Relaxed structures from a DFT study of a vacancy of Si in free-standing monolayer WSi2N4

They can include metastable forms and reference structures, such as a clean host or a free molecule. Learned potentials proposed many of the starting structures, and made any amorphous part.

A slab (N144Si71W36, charge -1, net moment 3 μB), relaxed in HSE06:
251
Lattice="17.3367 0 0 -8.6683 15.014 0 0 0 23" pbc="T T F"
N 1.448 0.831 7.923
N 4.333 0.832 7.929
N 7.223 0.832 7.923
N 10.114 0.832 7.923
N 13.004 0.832 7.929
N 15.889 0.831 7.923
N 0 3.338 7.924
N 2.886 3.333 7.933
N 5.776 3.335 7.923
N 8.668 3.335 7.917
N 11.56 3.335 7.923
N 14.45 3.333 7.933
N -1.444 5.836 7.932
N 1.444 5.836 7.932
N 4.332 5.837 7.924
N 7.223 5.839 7.916
N 10.114 5.839 7.917
N 13.004 5.837 7.925
N -2.889 8.339 7.927
N 0 8.338 7.93
N 2.889 8.339 7.927
N 5.779 8.342 7.921
N 8.668 8.343 7.919
N 11.558 8.342 7.921
N -4.335 10.844 7.928
N -1.445 10.842 7.929
N 1.445 10.842 7.929
N 4.334 10.844 7.927
N 7.224 10.846 7.928
N 10.112 10.846 7.928
N -5.779 13.346 7.932
N -2.891 13.344 7.929
N 0 13.344 7.927
N 2.89 13.345 7.929
N 5.779 13.346 7.932
N 8.668 13.349 7.936
Si 0 1.665 8.419
Si 2.887 1.664 8.437
Si 5.776 1.666 8.426
Si 8.668 1.666 8.419
Si 11.56 1.666 8.426
Si 14.45 1.664 8.438
Si -1.442 4.166 8.44
Si 1.442 4.167 8.439
Si 4.33 4.167 8.428
Si 7.222 4.169 8.416
Si 10.115 4.169 8.416
Si 13.006 4.167 8.428
Si -2.888 6.67 8.429
Si 0 6.669 8.433
Si 2.888 6.67 8.428
Si 5.777 6.672 8.419
Si 8.668 6.674 8.415
Si 11.559 6.672 8.419
Si -4.334 9.175 8.424
Si -1.445 9.173 8.428
Si 1.444 9.173 8.428
Si 4.334 9.175 8.424
Si 7.224 9.178 8.421
Si 10.113 9.178 8.421
Si -5.78 11.68 8.431
Si -2.89 11.677 8.429
Si 0 11.676 8.428
Si 2.89 11.677 8.429
Si 5.78 11.68 8.431
Si 8.668 11.683 8.435
Si -7.223 14.182 8.442
Si -4.336 14.179 8.435
Si -1.446 14.178 8.427
Si 1.446 14.178 8.427
Si 4.336 14.179 8.435
Si 7.223 14.182 8.442
N 0 1.665 10.137
N 8.668 1.666 10.149
N 7.223 4.172 10.146
N 10.114 4.172 10.146
N 5.778 6.673 10.149
N 8.668 6.675 10.146
N 11.559 6.673 10.149
N 2.891 1.661 10.165
N 5.778 1.666 10.154
N 11.558 1.666 10.154
N 14.446 1.661 10.166
N -1.441 4.171 10.17
N 1.44 4.171 10.169
N 4.328 4.168 10.157
N 13.008 4.168 10.158
N -2.887 6.669 10.159
N 0 6.671 10.163
N 2.887 6.669 10.158
N -4.333 9.174 10.155
N -1.444 9.173 10.159
N 1.444 9.173 10.159
N 4.333 9.174 10.154
N 7.224 9.177 10.151
N 10.112 9.177 10.152
N -5.778 11.679 10.16
N -2.889 11.676 10.16
N 0 11.675 10.159
N 2.889 11.676 10.16
N 5.778 11.679 10.16
N 8.668 11.685 10.163
N -7.218 14.181 10.17
N -4.334 14.178 10.164
N -1.445 14.177 10.158
N 1.445 14.177 10.158
N 4.334 14.178 10.164
N 7.218 14.181 10.17
W 0 0.01 11.419
W 2.889 0 11.415
W 5.778 -0.001 11.4
W 8.668 0 11.394
W 11.558 -0.001 11.4
W 14.447 0 11.416
W -1.438 2.489 11.414
W 1.438 2.489 11.413
W 4.333 2.499 11.401
W 7.224 2.504 11.386
W 10.113 2.504 11.386
W 13.004 2.499 11.401
W -2.887 5.001 11.405
W 0 5.001 11.411
W 2.887 5.001 11.404
W 5.778 5.005 11.389
W 8.668 5.007 11.384
W 11.558 5.005 11.389
W -4.334 7.505 11.393
W -1.444 7.504 11.401
W 1.444 7.504 11.401
W 4.334 7.505 11.392
W 7.224 7.508 11.387
W 10.112 7.508 11.387
W -5.779 10.01 11.393
W -2.89 10.007 11.397
W 0 10.006 11.399
W 2.89 10.007 11.397
W 5.779 10.01 11.393
W 8.668 10.012 11.394
W -7.223 12.517 11.409
W -4.335 12.511 11.403
W -1.445 12.511 11.399
W 1.445 12.511 11.399
W 4.334 12.511 11.403
W 7.222 12.517 11.409
N 0 1.667 12.544
N 2.901 1.667 12.647
N 5.791 1.673 12.627
N 8.668 1.673 12.624
N 11.545 1.673 12.627
N 14.436 1.667 12.647
N 4.34 4.172 12.631
N 7.227 4.174 12.622
N 10.11 4.174 12.622
N 12.996 4.172 12.632
N -2.894 6.675 12.636
N 0 6.674 12.643
N 2.894 6.675 12.636
N 5.782 6.673 12.626
N 8.668 6.674 12.623
N 11.554 6.673 12.626
N -4.336 9.172 12.63
N -1.445 9.174 12.637
N 1.445 9.174 12.637
N 4.336 9.171 12.63
N 7.225 9.172 12.627
N 10.112 9.172 12.627
N -5.776 11.667 12.634
N -2.888 11.674 12.637
N 0 11.675 12.636
N 2.888 11.674 12.637
N 5.776 11.667 12.634
N 8.668 11.676 12.636
N -4.329 14.178 12.644
N -1.442 14.18 12.634
N 1.442 14.18 12.634
N 4.329 14.178 12.644
N -1.436 4.168 12.652
N 1.436 4.168 12.652
N -7.217 14.179 12.653
N 7.217 14.179 12.652
Si 2.841 1.625 14.438
Si 14.495 1.625 14.439
Si 5.785 1.666 14.368
Si 8.668 1.668 14.362
Si 11.552 1.666 14.369
Si -1.457 4.152 14.402
Si 1.457 4.152 14.402
Si 4.332 4.16 14.372
Si 7.224 4.172 14.359
Si 10.112 4.172 14.36
Si 13.004 4.16 14.373
Si -2.895 6.672 14.375
Si 0 6.657 14.384
Si 2.895 6.673 14.374
Si 5.78 6.673 14.363
Si 8.668 6.677 14.359
Si 11.556 6.673 14.363
Si -4.336 9.177 14.368
Si -1.445 9.172 14.375
Si 1.445 9.172 14.375
Si 4.336 9.176 14.368
Si 7.226 9.184 14.366
Si 10.11 9.184 14.366
Si -5.781 11.685 14.377
Si -2.894 11.681 14.377
Si 0 11.677 14.375
Si 2.894 11.681 14.377
Si 5.781 11.685 14.377
Si 8.668 11.713 14.382
Si -4.356 14.192 14.397
Si -1.449 14.18 14.375
Si 1.449 14.18 14.375
Si 4.355 14.192 14.397
Si -7.23 14.267 14.448
Si 7.229 14.266 14.448
N 8.668 3.34 14.849
N 4.384 0.841 14.861
N 7.237 0.836 14.856
N 10.1 0.836 14.856
N 12.952 0.841 14.861
N 2.912 3.341 14.865
N 5.793 3.342 14.853
N 11.544 3.342 14.853
N 14.425 3.341 14.865
N 4.345 5.841 14.856
N 7.228 5.841 14.851
N 10.109 5.841 14.851
N 12.992 5.84 14.856
N -1.462 5.855 14.866
N 1.463 5.855 14.865
N -2.894 8.344 14.862
N 0 8.339 14.865
N 2.894 8.344 14.862
N 5.783 8.341 14.854
N 8.668 8.34 14.853
N 11.554 8.341 14.855
N -4.331 10.834 14.86
N -1.444 10.841 14.864
N 1.444 10.841 14.864
N 4.331 10.834 14.86
N 7.226 10.839 14.857
N 10.11 10.839 14.857
N -5.766 13.315 14.866
N -2.886 13.344 14.864
N 0 13.344 14.862
N 2.885 13.344 14.864
N 5.766 13.314 14.865
N 8.668 13.348 14.868
N 1.588 0.774 15.014
N 15.749 0.774 15.015
N 0 3.572 15.084

A slab (N144Si71W36, charge -2), relaxed in r2SCAN+rVV10:
251
Lattice="17.354 0 0 -8.677 15.029 0 0 0 23" pbc="T T F"
N 1.449 0.833 7.947
N 7.228 0.835 7.941
N 10.125 0.835 7.941
N 15.905 0.833 7.947
N 0 3.344 7.947
N 5.78 3.339 7.943
N 8.677 3.339 7.933
N 11.574 3.339 7.943
N 4.335 5.842 7.943
N 7.23 5.844 7.929
N 10.124 5.844 7.929
N 13.019 5.842 7.943
N -2.891 8.348 7.941
N 0 8.347 7.945
N 2.891 8.348 7.941
N 5.784 8.35 7.933
N 8.677 8.351 7.929
N 11.57 8.35 7.933
N -4.34 10.857 7.941
N -1.447 10.854 7.941
N 1.446 10.854 7.942
N 4.34 10.857 7.941
N 7.232 10.859 7.943
N 10.122 10.859 7.943
N -2.895 13.361 7.945
N 0 13.36 7.942
N 2.895 13.361 7.945
N 4.335 0.836 7.954
N 13.019 0.836 7.954
N 2.887 3.337 7.958
N 14.467 3.337 7.958
N -1.445 5.842 7.954
N 1.445 5.842 7.954
N -5.787 13.362 7.954
N 5.787 13.362 7.954
N 8.677 13.365 7.958
Si 0 1.67 8.448
Si 8.677 1.67 8.444
Si 7.229 4.174 8.441
Si 10.125 4.174 8.441
Si 5.783 6.679 8.441
Si 8.677 6.68 8.435
Si 11.571 6.679 8.441
Si -4.338 9.185 8.444
Si 4.338 9.185 8.444
Si 7.231 9.186 8.441
Si 10.123 9.186 8.441
Si 0 11.689 8.45
Si 2.888 1.668 8.472
Si 5.782 1.669 8.455
Si 11.572 1.669 8.455
Si 14.466 1.668 8.472
Si -1.443 4.172 8.472
Si 1.442 4.172 8.472
Si 4.333 4.172 8.458
Si 13.021 4.172 8.458
Si -2.89 6.678 8.455
Si 0 6.678 8.463
Si 2.89 6.678 8.455
Si -1.446 9.184 8.451
Si 1.446 9.184 8.451
Si -5.785 11.692 8.455
Si -2.893 11.69 8.451
Si 2.893 11.69 8.451
Si 5.785 11.692 8.455
Si 8.677 11.695 8.458
Si -7.231 14.199 8.472
Si -4.34 14.195 8.463
Si -1.447 14.194 8.451
Si 1.447 14.194 8.451
Si 4.34 14.195 8.463
Si 7.231 14.199 8.472
N 0 1.67 10.163
N 2.892 1.665 10.2
N 5.784 1.666 10.181
N 8.677 1.667 10.17
N 11.57 1.666 10.181
N 14.462 1.665 10.2
N -1.442 4.177 10.2
N 1.442 4.177 10.2
N 4.33 4.17 10.185
N 7.229 4.175 10.167
N 10.125 4.175 10.167
N 13.024 4.17 10.185
N -2.889 6.681 10.181
N 0 6.683 10.189
N 2.889 6.681 10.181
N 5.784 6.679 10.167
N 8.677 6.68 10.162
N 11.57 6.679 10.167
N -4.336 9.186 10.17
N -1.445 9.187 10.177
N 1.444 9.187 10.177
N 4.336 9.186 10.17
N 7.231 9.186 10.167
N 10.123 9.186 10.167
N -5.782 11.692 10.181
N -2.89 11.69 10.177
N 0 11.69 10.177
N 2.89 11.69 10.178
N 5.782 11.692 10.181
N 8.677 11.699 10.185
N -7.227 14.197 10.2
N -4.336 14.193 10.189
N -1.445 14.192 10.178
N 1.445 14.192 10.178
N 4.335 14.193 10.189
N 7.227 14.197 10.2
W 8.677 -0.001 11.427
W 4.337 2.496 11.44
W 7.233 2.506 11.419
W 10.121 2.506 11.419
W 13.016 2.496 11.44
W -2.884 5.014 11.44
W 2.884 5.013 11.44
W 5.781 5.008 11.421
W 8.677 5.01 11.415
W 11.573 5.008 11.421
W -4.34 7.516 11.419
W -1.445 7.518 11.434
W 1.445 7.518 11.434
W 4.34 7.516 11.419
W 7.231 7.515 11.414
W 10.123 7.515 11.414
W -5.784 10.018 11.419
W -2.891 10.02 11.427
W 0 10.021 11.43
W 2.891 10.02 11.427
W 5.784 10.018 11.419
W 8.677 10.024 11.42
W -7.224 12.53 11.44
W -4.335 12.523 11.434
W -1.445 12.524 11.43
W 1.445 12.524 11.43
W 4.335 12.523 11.434
W 7.224 12.53 11.44
W -2.89 15.027 11.434
W 2.889 15.027 11.434
W 0 0.016 11.461
W -1.432 2.497 11.461
W 1.432 2.497 11.461
W 0 5.016 11.452
W -5.779 15.026 11.452
W 5.779 15.026 11.452
N 0 1.67 12.574
N 2.9 1.665 12.692
N 5.799 1.674 12.67
N 8.677 1.674 12.668
N 11.555 1.673 12.67
N 14.454 1.665 12.691
N -1.446 4.184 12.691
N 1.445 4.184 12.692
N 4.342 4.177 12.673
N 7.234 4.178 12.665
N 10.12 4.178 12.665
N 13.012 4.177 12.673
N -2.903 6.691 12.67
N 0 6.69 12.686
N 2.903 6.691 12.67
N 5.789 6.681 12.665
N 8.677 6.68 12.662
N 11.565 6.681 12.664
N -4.342 9.183 12.668
N -1.448 9.189 12.679
N 1.447 9.189 12.679
N 4.342 9.183 12.668
N 7.232 9.181 12.664
N 10.122 9.18 12.664
N -5.78 11.675 12.67
N -2.889 11.686 12.679
N 0 11.689 12.68
N 2.889 11.686 12.679
N 5.78 11.675 12.67
N 8.677 11.686 12.673
N -7.223 14.19 12.691
N -4.33 14.19 12.686
N -1.442 14.193 12.679
N 1.442 14.193 12.679
N 4.33 14.19 12.686
N 7.222 14.19 12.691
Si 5.785 1.671 14.412
Si 8.677 1.671 14.404
Si 11.569 1.671 14.413
Si 4.316 4.162 14.418
Si 7.227 4.175 14.4
Si 10.127 4.175 14.4
Si 13.037 4.162 14.418
Si 0 6.65 14.44
Si -2.893 6.68 14.412
Si 2.893 6.68 14.412
Si 5.783 6.676 14.4
Si 8.677 6.68 14.397
Si 11.571 6.676 14.4
Si -4.34 9.184 14.404
Si -1.445 9.179 14.417
Si 1.445 9.179 14.417
Si 4.339 9.184 14.404
Si 7.233 9.187 14.4
Si 10.121 9.187 14.4
Si -5.785 11.689 14.412
Si -2.896 11.693 14.417
Si 0 11.69 14.417
Si 2.896 11.693 14.417
Si 5.785 11.689 14.412
Si 8.677 11.715 14.418
Si -4.364 14.209 14.44
Si -1.452 14.196 14.417
Si 1.451 14.196 14.418
Si 4.364 14.209 14.44
Si 2.824 1.637 14.495
Si 14.53 1.637 14.495
Si -1.383 4.132 14.495
Si 1.383 4.132 14.495
Si -7.237 14.27 14.495
Si 7.236 14.27 14.495
N 4.385 0.844 14.905
N 7.243 0.839 14.902
N 10.111 0.839 14.902
N 12.969 0.844 14.905
N 2.903 3.346 14.911
N 5.793 3.347 14.896
N 8.677 3.345 14.895
N 11.561 3.347 14.896
N 14.45 3.346 14.911
N 4.349 5.848 14.896
N 7.235 5.847 14.895
N 10.119 5.847 14.895
N 13.005 5.848 14.896
N -1.477 5.88 14.905
N 1.477 5.88 14.905
N 5.789 8.347 14.895
N 8.677 8.345 14.895
N 11.565 8.347 14.895
N -2.901 8.358 14.902
N 0 8.352 14.909
N 2.901 8.358 14.902
N -4.336 10.843 14.902
N 4.336 10.842 14.902
N 7.233 10.844 14.895
N 10.121 10.844 14.895
N -1.446 10.855 14.911
N 1.446 10.854 14.911
N -5.769 13.315 14.905
N 5.769 13.315 14.905
N 8.677 13.347 14.912
N -2.89 13.358 14.91
N 0 13.359 14.911
N 2.89 13.358 14.91
N 1.597 0.748 15.071
N 15.758 0.749 15.071
N 0 3.514 15.07

A slab (N144Si71W36, charge -2, net moment 2 μB), relaxed in r2SCAN+rVV10:
251
Lattice="17.354 0 0 -8.677 15.029 0 0 0 23" pbc="T T F"
N 1.449 0.834 7.937
N 4.336 0.835 7.941
N 7.229 0.835 7.934
N 10.125 0.835 7.934
N 13.018 0.835 7.942
N 15.905 0.834 7.937
N 0 3.344 7.932
N 2.889 3.338 7.943
N 5.782 3.339 7.933
N 8.677 3.339 7.925
N 11.572 3.339 7.933
N 14.465 3.338 7.944
N -1.445 5.844 7.939
N 1.445 5.844 7.939
N 4.336 5.843 7.931
N 7.23 5.845 7.923
N 10.124 5.845 7.923
N 13.018 5.843 7.931
N 0 8.349 7.935
N -2.891 8.35 7.932
N 2.891 8.35 7.932
N 5.784 8.351 7.927
N 8.677 8.352 7.923
N 11.57 8.351 7.927
N -4.34 10.858 7.934
N -1.447 10.856 7.936
N 1.447 10.856 7.936
N 4.34 10.858 7.935
N 7.232 10.859 7.936
N 10.122 10.859 7.936
N -5.787 13.363 7.945
N -2.894 13.361 7.939
N 0 13.36 7.936
N 2.894 13.361 7.94
N 5.787 13.363 7.945
N 8.677 13.365 7.947
Si 0 1.672 8.441
Si 5.781 1.669 8.445
Si 8.677 1.67 8.436
Si 11.573 1.669 8.445
Si 4.334 4.173 8.445
Si 7.229 4.174 8.432
Si 10.125 4.174 8.432
Si 13.02 4.173 8.445
Si -2.89 6.678 8.442
Si 0 6.678 8.449
Si 2.89 6.678 8.442
Si 5.783 6.68 8.433
Si 8.677 6.681 8.428
Si 11.571 6.68 8.433
Si -4.338 9.186 8.437
Si -1.446 9.184 8.442
Si 1.446 9.184 8.442
Si 4.338 9.186 8.437
Si 7.231 9.188 8.434
Si 10.123 9.188 8.434
Si -5.786 11.694 8.447
Si -2.894 11.691 8.444
Si 0 11.69 8.443
Si 2.894 11.691 8.445
Si 5.786 11.694 8.448
Si -1.448 14.195 8.444
Si 1.448 14.195 8.444
Si 2.889 1.669 8.459
Si 14.465 1.669 8.46
Si -1.443 4.173 8.456
Si 1.443 4.173 8.456
Si 8.677 11.696 8.45
Si -7.232 14.2 8.463
Si -4.342 14.197 8.454
Si 4.342 14.197 8.455
Si 7.232 14.2 8.463
N 0 1.672 10.155
N 2.893 1.664 10.185
N 5.782 1.668 10.171
N 8.677 1.668 10.163
N 11.572 1.668 10.171
N 14.461 1.664 10.186
N -1.443 4.177 10.181
N 1.443 4.177 10.181
N 4.333 4.173 10.171
N 7.23 4.175 10.159
N 10.124 4.175 10.159
N 13.021 4.173 10.171
N -2.89 6.68 10.168
N 0 6.681 10.175
N 2.89 6.68 10.168
N 5.784 6.68 10.159
N 8.677 6.681 10.155
N 11.57 6.68 10.159
N -4.337 9.186 10.164
N -1.445 9.185 10.17
N 1.445 9.185 10.17
N 4.337 9.187 10.164
N 7.232 9.187 10.161
N 10.122 9.187 10.161
N -5.785 11.693 10.174
N -2.892 11.691 10.172
N 0 11.69 10.171
N 2.892 11.691 10.172
N 5.785 11.693 10.174
N 8.677 11.698 10.176
N -7.23 14.2 10.189
N -4.339 14.195 10.18
N -1.446 14.193 10.172
N 1.446 14.193 10.172
N 4.339 14.195 10.181
N 7.23 14.2 10.189
W 2.888 0.001 11.444
W 5.785 -0.001 11.426
W 8.677 0.003 11.419
W 11.569 -0.001 11.426
W 14.466 0.001 11.445
W -1.435 2.5 11.442
W 1.435 2.5 11.441
W 4.335 2.504 11.429
W 7.229 2.505 11.411
W 10.125 2.505 11.411
W 13.019 2.504 11.429
W -2.887 5.01 11.426
W 0 5.012 11.436
W 2.886 5.01 11.426
W 5.784 5.008 11.411
W 8.677 5.013 11.406
W 11.57 5.008 11.411
W -4.339 7.517 11.412
W -1.447 7.513 11.423
W 1.447 7.513 11.423
W 4.339 7.517 11.412
W 7.23 7.514 11.407
W 10.124 7.515 11.407
W -2.891 10.019 11.419
W 0 10.021 11.422
W 2.891 10.018 11.419
W 5.787 10.019 11.413
W 8.677 10.024 11.414
W 11.567 10.019 11.413
W -7.229 12.53 11.433
W -4.339 12.528 11.427
W -1.448 12.523 11.423
W 1.448 12.523 11.423
W 4.339 12.528 11.427
W 7.229 12.53 11.433
W 0 0.017 11.454
N 0 1.684 12.585
N 2.898 1.667 12.687
N 5.796 1.676 12.663
N 8.677 1.675 12.659
N 11.558 1.676 12.663
N 14.456 1.667 12.687
N -1.448 4.179 12.682
N 1.448 4.179 12.682
N 4.343 4.179 12.665
N 7.234 4.179 12.656
N 10.12 4.179 12.656
N 13.011 4.179 12.665
N -2.9 6.686 12.663
N 0 6.684 12.675
N 2.9 6.686 12.664
N 5.788 6.68 12.656
N 8.677 6.68 12.654
N 11.565 6.681 12.656
N -4.341 9.182 12.66
N -1.447 9.185 12.67
N 1.447 9.185 12.67
N 4.341 9.182 12.661
N 7.232 9.18 12.658
N 10.122 9.18 12.658
N -5.783 11.677 12.666
N -2.891 11.687 12.671
N 0 11.689 12.671
N 2.891 11.687 12.671
N 5.783 11.677 12.666
N 8.677 11.684 12.669
N -7.225 14.194 12.693
N -4.334 14.192 12.681
N -1.443 14.194 12.67
N 1.443 14.194 12.67
N 4.333 14.193 12.681
N 7.225 14.195 12.693
Si 5.786 1.669 14.404
Si 8.677 1.671 14.395
Si 11.567 1.67 14.404
Si 4.32 4.162 14.407
Si 7.228 4.175 14.392
Si 10.126 4.175 14.392
Si 13.033 4.162 14.407
Si 0 6.65 14.425
Si -2.892 6.676 14.404
Si 2.892 6.676 14.404
Si 5.782 6.676 14.392
Si 8.677 6.68 14.389
Si 11.571 6.676 14.392
Si -4.338 9.183 14.397
Si -1.445 9.177 14.408
Si 1.444 9.177 14.408
Si 4.338 9.183 14.397
Si 7.232 9.188 14.394
Si 10.121 9.188 14.394
Si -5.785 11.689 14.407
Si -2.896 11.692 14.409
Si 0 11.688 14.408
Si 2.896 11.692 14.41
Si 5.785 11.689 14.407
Si 8.677 11.716 14.413
Si -4.363 14.207 14.433
Si -1.451 14.195 14.409
Si 1.451 14.195 14.409
Si 4.362 14.207 14.434
Si 2.832 1.633 14.481
Si 14.521 1.634 14.482
Si -1.399 4.131 14.462
Si 1.398 4.131 14.462
Si -7.236 14.269 14.486
Si 7.236 14.268 14.486
N 4.387 0.842 14.901
N 7.243 0.837 14.894
N 10.11 0.837 14.894
N 12.966 0.842 14.901
N 2.905 3.344 14.901
N 5.794 3.346 14.888
N 8.677 3.344 14.887
N 11.56 3.347 14.888
N 14.448 3.345 14.902
N 4.348 5.847 14.89
N 7.234 5.847 14.886
N 10.119 5.847 14.886
N 13.005 5.847 14.89
N -1.472 5.869 14.897
N 1.471 5.869 14.897
N 0 8.348 14.901
N 5.788 8.347 14.888
N 8.677 8.345 14.888
N 11.566 8.347 14.888
N -2.899 8.354 14.894
N 2.899 8.354 14.895
N -4.334 10.841 14.896
N 4.334 10.841 14.896
N 7.233 10.844 14.891
N 10.121 10.844 14.891
N -1.446 10.852 14.901
N 1.446 10.852 14.901
N -5.768 13.315 14.903
N 5.768 13.316 14.903
N 8.677 13.348 14.909
N -2.889 13.356 14.902
N 0 13.358 14.901
N 2.889 13.356 14.902
N 1.606 0.747 15.075
N 15.746 0.747 15.077
N -0.001 3.507 15.054

A slab (N144Si71W36, charge -2), relaxed in HSE06:
251
Lattice="17.3367 0 0 -8.6683 15.014 0 0 0 23" pbc="T T F"
N 7.221 0.834 7.945
N 10.115 0.834 7.945
N 5.774 3.335 7.948
N 8.668 3.336 7.938
N 11.563 3.335 7.948
N 4.331 5.835 7.948
N 7.222 5.838 7.934
N 10.114 5.838 7.934
N 13.006 5.835 7.948
N -2.888 8.339 7.946
N 0 8.338 7.95
N 2.888 8.339 7.946
N 5.778 8.342 7.938
N 8.668 8.343 7.934
N 11.558 8.342 7.938
N -4.335 10.846 7.946
N -1.445 10.843 7.946
N 1.445 10.843 7.946
N 4.335 10.846 7.946
N 7.225 10.848 7.948
N 10.112 10.848 7.948
N -2.892 13.347 7.95
N 0 13.346 7.946
N 2.892 13.347 7.95
N 1.448 0.832 7.951
N 4.33 0.834 7.96
N 13.006 0.835 7.959
N 15.889 0.832 7.951
N 0 3.34 7.951
N 2.884 3.333 7.964
N 14.453 3.333 7.963
N -1.443 5.835 7.96
N 1.443 5.835 7.96
N -5.781 13.349 7.96
N 5.781 13.349 7.96
N 8.668 13.352 7.964
Si 0 1.668 8.45
Si 8.668 1.668 8.449
Si 7.222 4.17 8.446
Si 10.115 4.17 8.446
Si 5.777 6.672 8.446
Si 8.668 6.673 8.44
Si 11.559 6.672 8.446
Si -4.334 9.176 8.45
Si 4.334 9.175 8.45
Si 7.224 9.177 8.446
Si 10.113 9.177 8.446
Si 2.885 1.666 8.477
Si 5.776 1.668 8.46
Si 11.56 1.668 8.46
Si 14.451 1.666 8.477
Si -1.441 4.168 8.477
Si 1.441 4.168 8.477
Si 4.329 4.168 8.464
Si 13.008 4.168 8.464
Si -2.888 6.671 8.46
Si 0 6.671 8.468
Si 2.888 6.671 8.46
Si -1.444 9.174 8.456
Si 1.444 9.174 8.456
Si -5.78 11.68 8.46
Si -2.89 11.678 8.456
Si 0 11.678 8.455
Si 2.89 11.678 8.456
Si 5.78 11.68 8.46
Si 8.668 11.684 8.464
Si -7.224 14.185 8.477
Si -4.336 14.181 8.468
Si -1.446 14.18 8.456
Si 1.446 14.18 8.456
Si 4.336 14.181 8.468
Si 7.224 14.185 8.477
N 0 1.668 10.165
N 2.889 1.662 10.206
N 5.778 1.664 10.186
N 8.668 1.666 10.174
N 11.558 1.664 10.186
N 14.447 1.662 10.206
N -1.439 4.174 10.206
N 1.439 4.174 10.206
N 4.324 4.165 10.189
N 7.222 4.17 10.171
N 10.115 4.17 10.171
N 13.012 4.165 10.19
N -2.886 6.674 10.186
N 0 6.677 10.193
N 2.886 6.674 10.186
N 5.778 6.671 10.171
N 8.668 6.673 10.166
N 11.559 6.671 10.171
N -4.332 9.177 10.175
N -1.443 9.177 10.182
N 1.443 9.177 10.182
N 4.332 9.177 10.174
N 7.224 9.177 10.171
N 10.112 9.177 10.171
N -5.776 11.68 10.186
N -2.887 11.678 10.182
N 0 11.678 10.181
N 2.887 11.678 10.182
N 5.776 11.68 10.186
N 8.668 11.689 10.19
N -7.218 14.183 10.206
N -4.331 14.178 10.193
N -1.444 14.177 10.182
N 1.443 14.177 10.182
N 4.33 14.178 10.193
N 7.218 14.183 10.206
W 8.668 -0.001 11.422
W 4.334 2.493 11.436
W 7.226 2.503 11.415
W 10.111 2.503 11.415
W 13.003 2.493 11.436
W -2.881 5.009 11.436
W 0 5.014 11.449
W 2.881 5.009 11.436
W 5.775 5.002 11.416
W 8.668 5.005 11.41
W 11.562 5.002 11.416
W -4.336 7.509 11.416
W -1.444 7.512 11.43
W 1.444 7.512 11.43
W 4.336 7.509 11.415
W 7.224 7.507 11.41
W 10.113 7.507 11.41
W -5.778 10.007 11.416
W -2.888 10.01 11.423
W 0 10.011 11.426
W 2.888 10.01 11.423
W 5.778 10.007 11.416
W 8.668 10.014 11.417
W -7.216 12.517 11.437
W -4.33 12.51 11.43
W -1.443 12.511 11.426
W 1.443 12.511 11.426
W 4.33 12.51 11.43
W 7.216 12.517 11.436
W -5.771 15.009 11.449
W -2.886 15.011 11.43
W 2.885 15.011 11.43
W 5.771 15.009 11.449
W 0 0.015 11.458
W -1.431 2.495 11.458
W 1.431 2.495 11.458
N 0 1.668 12.552
N 8.668 6.673 12.65
N 2.9 1.66 12.68
N 5.794 1.671 12.657
N 8.668 1.673 12.656
N 11.542 1.671 12.657
N 14.436 1.66 12.679
N -1.443 4.184 12.679
N 1.443 4.184 12.679
N 4.337 4.172 12.661
N 7.226 4.174 12.652
N 10.11 4.174 12.652
N 13 4.172 12.661
N -2.9 6.685 12.658
N 0 6.685 12.674
N 2.9 6.685 12.658
N 5.783 6.674 12.652
N 11.553 6.674 12.652
N -4.338 9.173 12.656
N -1.446 9.18 12.667
N 1.446 9.18 12.667
N 4.338 9.173 12.656
N 7.225 9.171 12.652
N 10.112 9.171 12.652
N -5.774 11.663 12.658
N -2.886 11.674 12.667
N 0 11.678 12.668
N 2.886 11.674 12.667
N 5.774 11.663 12.657
N 8.668 11.675 12.662
N -7.212 14.175 12.68
N -4.324 14.174 12.674
N -1.44 14.179 12.667
N 1.44 14.179 12.667
N 4.324 14.174 12.674
N 7.212 14.175 12.68
Si 5.781 1.669 14.4
Si 8.668 1.669 14.391
Si 11.556 1.669 14.4
Si 4.312 4.158 14.406
Si 7.22 4.171 14.387
Si 10.116 4.171 14.387
Si 13.025 4.158 14.406
Si 0 6.643 14.429
Si -2.892 6.674 14.4
Si 2.891 6.674 14.4
Si 5.778 6.67 14.387
Si 8.668 6.673 14.384
Si 11.559 6.67 14.388
Si -4.335 9.175 14.392
Si -1.443 9.17 14.405
Si 1.443 9.17 14.405
Si 4.335 9.175 14.391
Si 7.226 9.178 14.388
Si 10.111 9.178 14.388
Si -5.779 11.676 14.4
Si -2.893 11.681 14.405
Si 0 11.678 14.404
Si 2.893 11.681 14.405
Si 5.779 11.676 14.4
Si 8.668 11.703 14.406
Si -4.36 14.195 14.429
Si -1.45 14.181 14.405
Si 1.45 14.181 14.405
Si 4.36 14.195 14.429
Si 2.824 1.633 14.487
Si 14.513 1.633 14.487
Si -1.382 4.131 14.487
Si 1.382 4.131 14.487
Si -7.226 14.254 14.487
Si 7.226 14.254 14.487
N 4.383 0.843 14.893
N 7.236 0.838 14.89
N 10.101 0.838 14.889
N 12.954 0.843 14.893
N 2.9 3.343 14.899
N 5.787 3.344 14.883
N 8.668 3.341 14.882
N 11.549 3.344 14.883
N 14.436 3.343 14.899
N 4.345 5.842 14.884
N 7.227 5.841 14.883
N 10.109 5.841 14.883
N 12.992 5.842 14.884
N -1.477 5.876 14.893
N 1.477 5.876 14.894
N 0 8.343 14.898
N 2.898 8.35 14.89
N 5.783 8.339 14.883
N 8.668 8.336 14.883
N 11.554 8.339 14.883
N -2.899 8.35 14.89
N -4.331 10.831 14.89
N -1.445 10.844 14.898
N 1.445 10.844 14.898
N 4.331 10.831 14.89
N 7.226 10.832 14.884
N 10.111 10.832 14.884
N -5.763 13.299 14.894
N -2.887 13.345 14.898
N 0 13.346 14.898
N 2.887 13.345 14.898
N 5.762 13.299 14.894
N 8.668 13.333 14.9
N 1.605 0.742 15.066
N 15.732 0.742 15.066
N 0 3.521 15.066
